Relaxed point defects in TaSnIr (F-43m)

Each is one defect in a periodic cell, named by the atoms that it adds and removes. Nearby atoms may have rearranged, and its site needn't be the most stable one. Unless it was free, the lattice is the bulk crystal's, which may come from another functional.

One Ta vacancy (Ir16Sn16Ta15, charge -1, atomic moments summing to 1.5 μB), relaxed in r2SCAN:
47
Lattice="-6.1934 6.1934 -6.1934 6.1934 6.1934 -6.1934 -6.1934 -6.1934 -6.1934" pbc="T T T"
Ir -4.646 4.649 -13.939
Ir -1.561 7.747 -13.943
Sn -9.293 0.002 -12.388
Ta -9.29 3.093 -12.407
Sn -6.19 3.103 -12.385
Ta -3.093 3.089 -12.397
Sn -0.004 3.057 -12.388
Sn -3.102 6.195 -12.388
Ta -0.007 6.193 -12.388
Sn -0.003 9.326 -12.387
Ir -10.792 1.567 -10.823
Ir -4.645 1.555 -10.835
Ir -1.561 4.642 -10.834
Ir -1.598 10.783 -10.787
Ta -9.29 -0.017 -9.297
Sn -6.19 0.005 -9.286
Ta -3.093 -0.007 -9.301
Sn -0.004 0.002 -9.333
Ta -6.21 3.108 -9.282
Sn -3.095 3.091 -9.299
Ta -0.012 3.088 -9.302
Sn 3.099 3.106 -9.284
Ta -3.095 6.215 -9.287
Sn 0.003 6.193 -9.295
Ta 3.1 6.2 -9.282
Sn -3.11 9.274 -9.274
Ta 0.013 9.295 -9.294
Ir -4.605 4.633 -7.757
Ir -4.646 -1.549 -7.74
Ir -1.561 1.556 -7.748
Ir 1.549 4.641 -7.748
Ir -1.534 7.741 -7.741
Sn -3.102 0.002 -6.194
Ta -0.007 0.002 -6.198
Ta -3.096 3.103 -6.175
Sn 0.003 3.095 -6.197
Ta 3.1 3.107 -6.19
Ta 0.026 6.195 -6.194
Sn 3.169 6.195 -6.194
Ir -1.56 -1.552 -4.643
Ir 1.547 1.547 -4.646
Ir -4.646 1.55 -4.649
Ir -1.534 4.649 -4.649
Sn -0.003 0.002 -3.063
Sn -3.11 3.116 -3.116
Ta 0.013 3.095 -3.095
Ir -1.598 1.603 -1.606

One Ta vacancy (Ir16Sn16Ta15, charge -4, atomic moments summing to 0.7 μB), loosely relaxed in r2SCAN:
47
Lattice="-6.1934 6.1934 -6.1934 6.1934 6.1934 -6.1934 -6.1934 -6.1934 -6.1934" pbc="T T T"
Ir -4.672 4.674 -13.942
Sn -9.386 0.004 -12.386
Sn -0.004 2.954 -12.389
Ta -9.285 3.1 -12.366
Sn -6.19 3.102 -12.385
Ta -3.099 3.096 -12.432
Sn -3.1 6.197 -12.388
Ta -0.004 6.195 -12.389
Sn -0.003 9.442 -12.388
Ir -4.64 1.526 -10.863
Ir -1.529 4.64 -10.861
Ir -10.721 1.641 -10.749
Sn -0.004 0.001 -9.437
Sn -3.035 3.035 -9.355
Ta -9.285 0.024 -9.29
Sn -6.19 0.005 -9.288
Ta -3.098 -0.042 -9.294
Ta -6.163 3.104 -9.286
Ta 0.028 3.093 -9.297
Ta -3.09 6.17 -9.294
Sn 0.004 6.193 -9.294
Ta 3.095 6.237 -9.289
Ta -0.032 9.293 -9.294
Ir 4.511 7.873 -7.873
Ir -4.524 4.551 -7.838
Ir -4.672 -1.552 -7.716
Ir -1.528 1.529 -7.75
Ir -7.723 1.557 -7.724
Ir 1.554 4.668 -7.722
Ir -1.544 7.718 -7.719
Sn -3.1 0.002 -6.193
Ta -0.004 0.001 -6.194
Ta -3.089 3.095 -6.22
Sn 0.004 3.096 -6.197
Ta 3.095 3.101 -6.153
Ta 0.021 6.195 -6.195
Sn 3.27 6.194 -6.196
Ir -4.674 1.554 -4.676
Ir -1.544 4.672 -4.672
Ir -1.529 -1.528 -4.639
Ir 1.52 1.52 -4.643
Ir 4.511 4.517 -4.517
Sn -3.173 3.172 -3.173
Ta -0.032 3.096 -3.097
Sn -3.038 -3.034 -3.037
Sn 3.02 3.023 -3.025
Sn -0.003 0.002 -2.947

One Ir vacancy (Ir15Sn16Ta16, charge +3), loosely relaxed in r2SCAN:
47
Lattice="-6.1934 6.1934 -6.1934 6.1934 6.1934 -6.1934 -6.1934 -6.1934 -6.1934" pbc="T T T"
Ir -7.704 4.667 -17.042
Ta -6.179 3.109 -15.486
Ta -3.116 6.138 -15.484
Sn -6.093 6.28 -15.537
Ir -1.602 7.737 -13.978
Ir -7.744 1.558 -13.933
Ir -4.607 4.642 -13.949
Ta -12.311 -0.002 -12.379
Ta -6.176 0.003 -12.387
Sn -6.179 3.105 -12.396
Ta -3.084 3.085 -12.386
Ta -6.197 6.182 -12.395
Sn -3.098 6.198 -12.368
Sn -0.019 9.26 -12.396
Sn -9.366 0.078 -12.318
Ir -7.752 -1.542 -10.835
Ir -4.645 1.541 -10.847
Ir -1.54 4.628 -10.836
Ir -4.647 7.735 -10.84
Sn 2.991 3.045 -9.356
Ta -6.179 -3.095 -9.286
Sn -6.187 -0.007 -9.287
Ta -3.093 0.003 -9.303
Ta -6.22 3.083 -9.305
Sn -3.125 3.105 -9.286
Ta -3.103 6.191 -9.28
Sn -0.008 6.22 -9.31
Ta 3.09 6.201 -9.285
Sn -3.076 9.284 -9.329
Ta -0.059 3.135 -9.249
Ir -1.547 1.556 -7.759
Ir 1.509 4.627 -7.761
Ir -7.695 -4.652 -7.716
Ir -4.607 -1.56 -7.746
Ir -4.685 4.65 -7.737
Ta -3.088 -3.079 -6.259
Ta -6.196 0.001 -6.211
Sn -3.098 0.023 -6.189
Ta -3.107 3.111 -6.198
Sn -0.012 3.08 -6.169
Ta 3.087 3.102 -6.192
Sn 3.104 6.184 -6.205
Sn -6.087 -3.141 -6.11
Ir -1.593 -1.584 -4.651
Ir -4.647 1.552 -4.653
Sn -0.013 -0.005 -3.126
Sn -3.074 3.06 -3.101

One interstitial Ta atom (Ir16Sn16Ta17, charge +1, atomic moments summing to 1.5 μB), relaxed in r2SCAN:
49
Lattice="-6.1934 6.1934 -6.1934 6.1934 6.1934 -6.1934 -6.1934 -6.1934 -6.1934" pbc="T T T"
Sn -6.135 6.134 -15.425
Ir -4.652 4.649 -13.937
Ta -9.274 3.086 -12.383
Sn -6.197 3.091 -12.383
Ta -3.137 3.144 -12.435
Sn -3.098 6.209 -12.388
Ta -0.007 6.208 -12.381
Ta -3.098 9.285 -12.392
Sn 0 9.282 -12.385
Ir -10.841 1.532 -10.854
Ir -1.559 4.642 -10.85
Ir -4.637 1.546 -10.839
Ta -1.541 1.549 -10.837
Ir -7.741 4.64 -10.838
Ir -1.547 10.836 -10.84
Ta -9.275 0.003 -9.3
Sn -6.198 0.002 -9.295
Sn -9.297 3.087 -9.298
Ta -6.206 3.091 -9.295
Ta -3.088 6.208 -9.298
Sn 0.001 6.188 -9.293
Sn -3.094 9.283 -9.291
Ta -0.002 9.275 -9.292
Ta -3.138 -0.051 -9.243
Ta 0.034 3.14 -9.248
Sn -3.153 3.155 -9.232
Ir -4.651 -1.55 -7.738
Ir -7.741 1.548 -7.746
Ir -1.56 1.536 -7.745
Ir -4.635 4.642 -7.745
Ir 1.572 4.656 -7.731
Ir -1.543 7.739 -7.746
Sn -6.135 -3.038 -6.252
Sn -3.098 -0.003 -6.177
Ta -0.007 0.005 -6.179
Ta -3.088 3.087 -6.178
Sn 0.001 3.093 -6.199
Ta -6.149 6.143 -6.242
Sn 3.047 6.138 -6.247
Sn -3.079 6.192 -6.193
Ta 0 6.19 -6.196
Ir -4.645 1.547 -4.644
Ir 1.549 1.549 -4.646
Ir -1.543 4.639 -4.647
Ta -3.098 -0.005 -3.102
Sn 0.001 0.001 -3.105
Sn -3.094 3.095 -3.102
Ta -0.002 3.093 -3.113
Ir -1.546 1.546 -1.548

One interstitial Ta atom (Ir16Sn16Ta17, charge +3), loosely relaxed in r2SCAN:
49
Lattice="-6.1934 6.1934 -6.1934 6.1934 6.1934 -6.1934 -6.1934 -6.1934 -6.1934" pbc="T T T"
Sn -6.129 6.128 -15.421
Ir -1.538 1.539 -13.913
Ir -4.642 4.644 -13.929
Ta -9.27 3.085 -12.384
Sn -6.204 3.091 -12.385
Ta -3.156 3.148 -12.44
Sn -3.098 6.211 -12.386
Ta -0.014 6.214 -12.376
Ta -3.093 9.282 -12.387
Sn -0.001 9.273 -12.384
Ir -10.853 1.526 -10.861
Ir -1.541 -1.527 -10.845
Ir -4.627 1.546 -10.837
Ta -1.542 1.564 -10.825
Ir -7.744 4.638 -10.838
Ir -1.557 4.624 -10.847
Ir 1.549 7.741 -10.836
Ta -9.272 0.002 -9.3
Sn -6.208 0 -9.294
Sn -9.295 3.087 -9.299
Ta -6.22 3.084 -9.301
Ta -3.078 6.22 -9.308
Sn 0.001 6.192 -9.295
Sn -3.091 9.286 -9.296
Ta -0.006 9.272 -9.297
Ta -3.158 -0.055 -9.239
Ta 0.057 3.145 -9.243
Sn -3.165 3.163 -9.223
Ir -1.559 1.537 -7.764
Ir -1.542 7.74 -7.75
Ir -4.64 -1.542 -7.744
Ir -7.744 1.548 -7.747
Ir 1.558 4.649 -7.739
Ir -4.652 4.655 -7.732
Sn -6.128 -3.033 -6.259
Ta -6.128 6.136 -6.25
Sn 3.042 6.133 -6.253
Sn -3.098 -0.001 -6.174
Ta -0.013 0.009 -6.175
Ta -3.079 3.078 -6.166
Sn 0 3.09 -6.196
Sn -3.063 6.189 -6.197
Ta -0.003 6.192 -6.193
Ir 1.549 1.55 -4.646
Ir -1.543 4.635 -4.646
Ta -3.092 -0.001 -3.105
Sn 0 0.001 -3.115
Sn -3.092 3.09 -3.098
Ta -0.007 3.087 -3.116

One interstitial Sn atom (Ir16Sn17Ta16, charge -2), loosely relaxed in r2SCAN:
49
Lattice="-6.1934 6.1934 -6.1934 6.1934 6.1934 -6.1934 -6.1934 -6.1934 -6.1934" pbc="T T T"
Ir -1.62 1.623 -13.963
Ir -4.696 4.611 -13.922
Ir -1.485 7.68 -13.841
Ta -9.319 3.066 -12.542
Sn -6.245 3.069 -12.397
Ta -3.132 3.115 -12.387
Sn -0.037 3.099 -12.413
Sn -3.119 6.182 -12.422
Ta -0.023 6.181 -12.401
Sn -3.161 0.055 -12.333
Sn 0.015 9.3 -12.346
Ir 1.325 1.419 -10.962
Ir -1.621 -1.577 -10.764
Ir -4.657 1.555 -10.833
Ir -1.564 4.638 -10.849
Ir -4.689 7.691 -10.847
Sn -8.892 2.418 -9.975
Ta -9.321 -0.154 -9.322
Sn -6.246 -0.011 -9.32
Ta -3.134 0 -9.273
Sn -0.041 -0.029 -9.286
Ta -6.097 3.085 -9.301
Sn -3.047 3.078 -9.309
Ta 0.062 3.071 -9.315
Ta -3.103 6.157 -9.318
Sn -0.002 6.162 -9.307
Ta 3.053 6.369 -9.323
Ta -0.055 9.267 -9.291
Sn 3.009 9.303 -9.328
Sn 4.114 4.266 -8.121
Ir -4.696 -1.534 -7.776
Ir -4.609 4.612 -7.774
Ir -1.58 7.709 -7.795
Ir -1.564 1.538 -7.75
Ir 1.48 4.684 -7.704
Sn -3.119 -0.035 -6.205
Ta -0.022 -0.012 -6.206
Ta -3.103 3.069 -6.23
Sn -0.002 3.081 -6.225
Ta 6.061 6.137 -6.249
Sn -3.148 6.17 -6.216
Ta -0.05 6.172 -6.216
Ta 3.051 3.063 -6.017
Ir -1.484 -1.452 -4.708
Ir -4.688 1.539 -4.696
Ir -1.581 4.592 -4.679
Sn 0.015 0.041 -3.086
Ta -0.056 3.097 -3.118
Sn 3.009 3.059 -3.084

Ta in place of one Ir atom (Ir15Sn16Ta17, charge +2, atomic moments summing to 1.4 μB), loosely relaxed in r2SCAN:
48
Lattice="-6.1934 6.1934 -6.1934 6.1934 6.1934 -6.1934 -6.1934 -6.1934 -6.1934" pbc="T T T"
Ir -4.654 4.627 -13.924
Ta -9.207 3.171 -12.469
Sn -3.1 0.015 -12.373
Sn -6.189 3.08 -12.372
Ta -3.132 3.111 -12.403
Sn -0.037 3.101 -12.386
Sn -3.119 6.212 -12.393
Ta -0.018 6.205 -12.396
Ta -3.079 9.299 -12.38
Ta -10.831 1.546 -10.871
Ir -4.644 1.547 -10.838
Ir -7.713 4.669 -10.841
Ir -1.584 4.675 -10.843
Ir -4.645 7.74 -10.844
Sn -6.193 0.015 -9.307
Ta -3.127 -0.015 -9.278
Sn -0.019 0.009 -9.296
Sn -9.27 3.089 -9.294
Ta -6.163 3.111 -9.277
Sn -3.096 3.081 -9.308
Sn -6.172 6.21 -9.295
Ta -3.081 6.186 -9.306
Sn 0.022 6.189 -9.31
Ta -0.014 9.279 -9.284
Sn 3.075 9.289 -9.311
Ta -9.208 -0.079 -9.219
Ta -0.083 3.168 -9.222
Ir -4.652 -1.536 -7.762
Ir -4.637 4.629 -7.76
Ir -1.518 7.742 -7.774
Ir -1.579 1.543 -7.719
Ir -7.71 1.551 -7.718
Ir 1.558 4.659 -7.73
Ta 6.115 6.121 -6.269
Sn -3.119 0 -6.176
Ta -0.017 -0.01 -6.188
Sn -6.17 3.095 -6.176
Ta -3.078 3.08 -6.203
Sn 0.023 3.076 -6.201
Sn -3.056 6.183 -6.197
Ta 0.038 6.177 -6.21
Ir -4.645 1.545 -4.645
Ir -1.513 4.61 -4.648
Ir 4.62 4.619 -4.647
Ta -3.082 0.007 -3.091
Ta -0.016 3.102 -3.111
Sn 3.076 3.078 -3.104
Ir -1.577 1.546 -1.58

Ta in place of one Ir atom (Ir15Sn16Ta17, charge -1, atomic moments summing to 2.1 μB), loosely relaxed in r2SCAN:
48
Lattice="-6.1934 6.1934 -6.1934 6.1934 6.1934 -6.1934 -6.1934 -6.1934 -6.1934" pbc="T T T"
Ta -3.073 6.158 -15.45
Ir -4.67 4.61 -13.904
Ir -1.545 7.756 -13.922
Sn -9.279 0.004 -12.385
Sn -3.104 0.015 -12.375
Sn -6.22 3.079 -12.371
Ta -3.117 3.106 -12.397
Sn -0.036 3.145 -12.421
Sn -3.126 6.209 -12.401
Ta -0.023 6.21 -12.402
Sn 0.001 9.288 -12.377
Ta 1.452 1.511 -10.878
Ir -1.59 4.681 -10.85
Ir -4.657 1.55 -10.839
Ir 1.537 7.742 -10.84
Sn -6.22 0.018 -9.31
Ta -3.117 -0.007 -9.284
Ta -6.202 3.104 -9.285
Sn -3.095 3.084 -9.305
Ta -3.098 6.186 -9.296
Sn 0.004 6.189 -9.306
Ta 3.093 6.188 -9.284
Ta -0.02 9.278 -9.281
Sn 3.07 9.3 -9.303
Sn -0.036 -0.032 -9.244
Ta -0.045 3.151 -9.238
Ir -4.67 -1.514 -7.779
Ir -4.648 4.619 -7.77
Ir -1.536 7.73 -7.77
Ir 4.607 7.746 -7.776
Ir -1.59 1.539 -7.708
Ir 1.55 4.667 -7.722
Ta -6.249 6.134 -6.256
Ta -3.073 -3.061 -6.232
Sn -3.126 -0.012 -6.18
Ta -0.023 -0.013 -6.179
Ta -3.098 3.093 -6.203
Sn 0.004 3.083 -6.2
Ta 3.093 3.105 -6.201
Ta 0.002 6.185 -6.205
Ir -1.536 4.619 -4.659
Ir -1.544 -1.532 -4.633
Ir 1.537 1.55 -4.648
Ir 4.607 4.613 -4.644
Sn -3.131 -3.127 -3.129
Sn 0.001 0.012 -3.101
Ta -0.02 3.108 -3.111
Sn 3.07 3.086 -3.089

Ta in place of one Ir atom (Ir15Sn16Ta17, charge +1, atomic moments summing to 0.7 μB), loosely relaxed in r2SCAN:
48
Lattice="-6.1934 6.1934 -6.1934 6.1934 6.1934 -6.1934 -6.1934 -6.1934 -6.1934" pbc="T T T"
Ir -4.655 4.624 -13.919
Ta -9.215 3.169 -12.467
Sn -3.093 0.016 -12.371
Sn -6.189 3.078 -12.372
Ta -3.126 3.108 -12.402
Sn -0.03 3.094 -12.389
Sn -3.119 6.212 -12.393
Ta -0.017 6.202 -12.397
Ta -3.081 9.301 -12.376
Ta -10.808 1.571 -10.87
Ir -4.645 1.543 -10.838
Ir -7.716 4.668 -10.841
Ir -1.579 4.676 -10.847
Ir -4.649 7.736 -10.843
Ir 1.545 7.737 -10.839
Ir -1.574 10.811 -10.831
Sn -6.196 0.014 -9.308
Ta -3.115 -0.014 -9.28
Sn 0.005 0.018 -9.31
Sn -9.277 3.096 -9.276
Ta -6.167 3.108 -9.277
Sn -3.091 3.077 -9.309
Sn -6.175 6.209 -9.292
Ta -3.086 6.178 -9.307
Sn 0.02 6.189 -9.309
Ta -0.014 9.283 -9.283
Ta -9.207 -0.079 -9.214
Ta -0.075 3.172 -9.218
Ir -4.65 -1.532 -7.766
Ir -4.638 4.62 -7.77
Ir -1.52 7.74 -7.774
Ir -1.574 1.536 -7.719
Ir -7.707 1.551 -7.713
Ir 1.556 4.668 -7.72
Sn -3.118 0.002 -6.176
Ta -0.014 -0.012 -6.192
Sn -6.171 3.1 -6.174
Ta -3.082 3.079 -6.209
Sn 0.022 3.075 -6.201
Sn -3.079 6.177 -6.202
Ta 0.027 6.177 -6.208
Ir -1.514 4.612 -4.654
Ta -3.085 0.009 -3.086
Sn -3.121 3.099 -3.12
Ta -0.019 3.102 -3.112
Sn 3.074 3.075 -3.105
Ir -1.581 1.551 -1.586
Ta -0.082 -0.079 -0.083

Ta in place of one Sn atom (Ir16Sn15Ta17, charge -1, atomic moments summing to 1.5 μB), relaxed in r2SCAN:
48
Lattice="-6.1934 6.1934 -6.1934 6.1934 6.1934 -6.1934 -6.1934 -6.1934 -6.1934" pbc="T T T"
Ir -7.743 4.642 -17.026
Sn -3.105 3.089 -15.475
Ta -3.104 6.201 -15.476
Ir -1.582 7.761 -13.954
Ir -1.55 1.538 -13.922
Ir -4.659 4.64 -13.923
Sn -9.308 -0.003 -12.374
Ta -6.215 0.002 -12.369
Sn -6.201 3.098 -12.375
Ta -3.105 3.089 -12.377
Sn -0.009 3.081 -12.375
Ta -6.187 6.196 -12.389
Sn -3.095 6.19 -12.382
Ta 0.006 6.175 -12.368
Sn -0.008 9.274 -12.38
Ir -4.65 1.535 -10.835
Ir 1.567 1.568 -10.803
Ir -1.56 4.642 -10.835
Ir 1.534 7.731 -10.835
Sn -3.105 -3.104 -9.281
Sn -6.202 -0.004 -9.272
Ta -3.105 -0.007 -9.282
Sn -0.008 -0.004 -9.29
Ta -6.208 3.088 -9.282
Sn -3.105 3.089 -9.281
Ta -0.001 3.089 -9.282
Ta 3.089 3.089 -9.282
Sn -6.201 6.184 -9.29
Ta -3.105 6.183 -9.282
Sn -0.008 6.183 -9.273
Ta 3.089 6.171 -9.282
Ta -0.008 9.282 -9.281
Ir 1.566 4.61 -7.76
Ir -4.659 -1.552 -7.731
Ir -1.559 1.536 -7.728
Ir -4.65 4.642 -7.728
Ir -1.55 7.729 -7.731
Ta -3.104 -3.105 -6.17
Sn -3.095 -0.011 -6.18
Ta -3.104 3.089 -6.187
Sn -0.008 3.098 -6.187
Ta 3.089 3.089 -6.2
Sn 3.079 6.182 -6.188
Ta 6.17 6.174 -6.196
Ir -1.582 -1.583 -4.61
Ir 1.534 1.536 -4.64
Ir -1.55 4.64 -4.641
Ta -0.008 3.089 -3.089

Ta in place of one Sn atom (Ir16Sn15Ta17, charge -3), relaxed in r2SCAN:
48
Lattice="-6.1934 6.1934 -6.1934 6.1934 6.1934 -6.1934 -6.1934 -6.1934 -6.1934" pbc="T T T"
Ir -4.65 4.648 -13.936
Ta -3.097 9.288 -12.467
Ta -6.208 0.006 -12.385
Sn -6.189 3.101 -12.393
Ta -3.099 3.096 -12.389
Ta -6.18 6.201 -12.399
Sn -3.091 6.191 -12.388
Ir 1.522 1.531 -10.861
Ir -4.641 1.545 -10.846
Ir -1.556 4.645 -10.843
Sn -6.188 -0.002 -9.291
Ta -3.099 0.002 -9.296
Sn -0.007 -0.002 -9.298
Ta -9.289 0.076 -9.292
Ta -9.285 3.097 -9.293
Ta -6.257 3.095 -9.296
Sn -3.101 3.097 -9.294
Ta 0.055 3.098 -9.293
Ta -3.098 6.19 -9.293
Sn -0.007 6.198 -9.291
Ta -0.001 9.29 -9.294
Ir -4.65 -1.546 -7.743
Ir -7.714 1.522 -7.719
Ir -1.555 1.548 -7.746
Ir -4.642 4.647 -7.744
Ir 1.521 4.665 -7.727
Ir -1.545 7.738 -7.742
Sn -6.2 -3.1 -6.2
Ta -6.18 -0.008 -6.19
Sn -3.091 0.004 -6.201
Sn -6.188 3.095 -6.193
Ta -3.097 3.098 -6.201
Sn -0.006 3.1 -6.194
Sn -3.107 6.194 -6.197
Sn 3.088 6.194 -6.198
Ta 6.176 6.186 -6.206
Ta -3.096 -3.094 -6.122
Ir -1.522 -1.522 -4.675
Ir -4.65 1.545 -4.654
Ir 1.543 1.544 -4.654
Ir -1.544 4.649 -4.654
Ir 4.649 4.65 -4.654
Ta -3.098 -0.075 -3.104
Sn 0.005 0.004 -3.103
Sn -3.097 3.097 -3.101
Ta -0.001 3.097 -3.102
Sn 3.096 3.097 -3.102
Ir -1.545 1.544 -1.548

Ta in place of one Sn atom (Ir16Sn15Ta17, charge -2, atomic moments summing to 0.8 μB), relaxed in r2SCAN:
48
Lattice="-6.1934 6.1934 -6.1934 6.1934 6.1934 -6.1934 -6.1934 -6.1934 -6.1934" pbc="T T T"
Sn -3.105 3.089 -15.474
Ta -3.104 6.243 -15.476
Ir -7.748 1.537 -13.922
Ir -4.655 4.642 -13.923
Sn -9.314 0.001 -12.37
Ta -6.219 -0.003 -12.373
Sn -6.196 3.093 -12.382
Ta -3.105 3.089 -12.381
Sn -0.014 3.086 -12.382
Ta -6.183 6.191 -12.385
Sn -3.089 6.194 -12.386
Ta 0.011 6.18 -12.373
Sn -0.002 9.28 -12.373
Ir -7.748 -1.551 -10.834
Ir -4.644 1.533 -10.837
Ir 1.521 1.552 -10.819
Ir -7.73 4.626 -10.819
Ir -1.565 4.644 -10.837
Ir -4.655 7.729 -10.836
Ir 1.538 7.728 -10.834
Sn -6.196 -0.012 -9.278
Ta -3.105 -0.01 -9.281
Sn -0.013 -0.012 -9.285
Ta -6.207 3.088 -9.282
Sn -3.105 3.089 -9.281
Ta -0.002 3.09 -9.281
Ta 3.089 3.09 -9.281
Ta 3.088 6.129 -9.282
Ta -3.104 6.187 -9.282
Sn -0.013 6.191 -9.279
Ta -0.008 9.282 -9.281
Ir -4.655 -1.553 -7.728
Ir -1.565 1.533 -7.727
Ir -7.729 1.551 -7.744
Ir -4.644 4.644 -7.726
Ir 1.519 4.627 -7.744
Ir 4.639 7.728 -7.729
Sn -3.089 -0.015 -6.177
Ta -3.104 3.089 -6.183
Sn -0.013 3.092 -6.18
Ta 3.088 3.089 -6.242
Sn 3.074 6.179 -6.192
Ta 6.166 6.179 -6.192
Ta -3.104 -3.105 -6.128
Ir 4.639 4.641 -4.643
Sn -0.002 -0.002 -3.091
Ta -0.008 3.089 -3.089
Sn 3.089 3.089 -3.088

One interstitial Ta atom (Ir36Sn36Ta37, charge +5), relaxed in r2SCAN:
109
Lattice="0 -6.1934 12.3869 12.3869 0 6.1934 -6.1934 12.3869 0" pbc="T T T"
Sn -3.096 6.193 0.023
Ir -1.536 4.648 1.55
Ir 1.542 1.558 1.551
Sn 0 0.001 3.077
Ta 3.106 0.007 3.092
Sn 6.191 -0.002 3.097
Ta 0.003 3.093 3.07
Sn 3.103 3.097 3.088
Ta -3.092 6.2 3.1
Sn -0.009 6.203 3.106
Ta 3.095 6.194 3.096
Sn -3.091 9.285 3.11
Ta -0.001 9.294 3.107
Ir 1.555 -1.55 4.643
Ir 4.647 1.56 4.646
Ir 1.573 4.671 4.623
Ir 4.646 7.747 4.639
Ir 1.546 10.841 4.643
Ir -1.546 1.552 4.691
Ir -1.545 7.745 4.663
Ta 0.074 -0.067 6.125
Sn 0.076 3.18 6.117
Sn 3.123 0.006 6.192
Ta 6.206 -0.001 6.188
Sn 9.295 -0.001 6.176
Ta 3.128 3.093 6.196
Sn 6.207 3.089 6.195
Ta 9.301 3.087 6.193
Sn -3.097 6.212 6.202
Ta 0.001 6.225 6.202
Sn 3.104 6.202 6.199
Ta 6.19 6.197 6.199
Ta -3.085 9.29 6.204
Sn 0.002 9.306 6.199
Ta 3.094 9.293 6.189
Sn 6.184 9.286 6.199
Ta 6.191 12.385 6.191
Ir 4.646 -1.534 7.748
Ta -1.548 1.543 7.74
Ir 1.506 1.549 7.74
Ir 7.76 1.547 7.739
Ir -1.548 4.603 7.748
Ir 4.65 4.637 7.733
Ir 1.544 7.743 7.738
Ir 7.748 7.75 7.745
Ir 4.64 10.846 7.743
Ir -4.647 7.742 7.754
Ta -0.004 -3.128 9.285
Sn 3.102 -3.09 9.284
Ta 6.195 -3.095 9.288
Ta 3.127 0.003 9.285
Sn 6.204 0.009 9.281
Ta 9.3 0.001 9.258
Sn 3.117 3.094 9.29
Ta 6.198 3.091 9.281
Sn 9.298 3.098 9.271
Ta -3.093 6.22 9.292
Sn -0.004 6.217 9.29
Ta 3.102 6.196 9.284
Sn 6.189 6.197 9.283
Sn 3.102 9.283 9.28
Ta 6.19 9.284 9.287
Sn 0.076 -0.077 9.369
Sn -3.178 3.175 9.367
Ta 0.067 3.164 9.359
Ir 7.721 -1.574 10.815
Ir -1.551 1.548 10.796
Ir 4.647 1.537 10.837
Ir 1.552 4.649 10.845
Ir 7.736 4.651 10.833
Ir -1.557 7.743 10.833
Ir 4.642 7.738 10.843
Ir 1.569 -1.568 10.859
Ir -4.67 4.669 10.863
Sn 9.215 -0.082 12.308
Ta 9.223 3.164 12.321
Sn -0.007 -3.104 12.38
Ta 3.097 -3.098 12.387
Sn 6.184 -3.104 12.388
Ta 9.291 -3.135 12.387
Ta -0.004 0.002 12.415
Sn 3.089 0.006 12.392
Ta 6.167 -0.002 12.391
Ta -3.094 3.093 12.417
Sn -0.009 3.096 12.41
Ta 3.095 3.087 12.396
Sn 6.172 3.09 12.385
Sn -3.097 6.201 12.395
Ta -0.009 6.197 12.394
Sn 3.098 6.184 12.393
Ta 6.186 6.19 12.391
Sn 6.192 9.269 12.389
Ir 7.74 -4.647 13.929
Ir 4.647 -1.541 13.925
Ir 10.841 -1.505 13.935
Ir 1.536 1.544 13.934
Ir 7.786 1.549 13.933
Ir -1.561 4.643 13.938
Ir 4.642 4.631 13.938
Ta 6.189 -3.105 15.475
Sn 9.29 -3.119 15.475
Sn 6.173 -0.001 15.482
Sn 3.079 3.092 15.484
Ta 6.16 3.088 15.482
Ta 3.09 6.183 15.483
Sn 6.183 6.183 15.474
Ta 9.222 -0.068 15.552
Ir 10.844 -4.642 17.019
Ir 7.74 -1.552 17.035
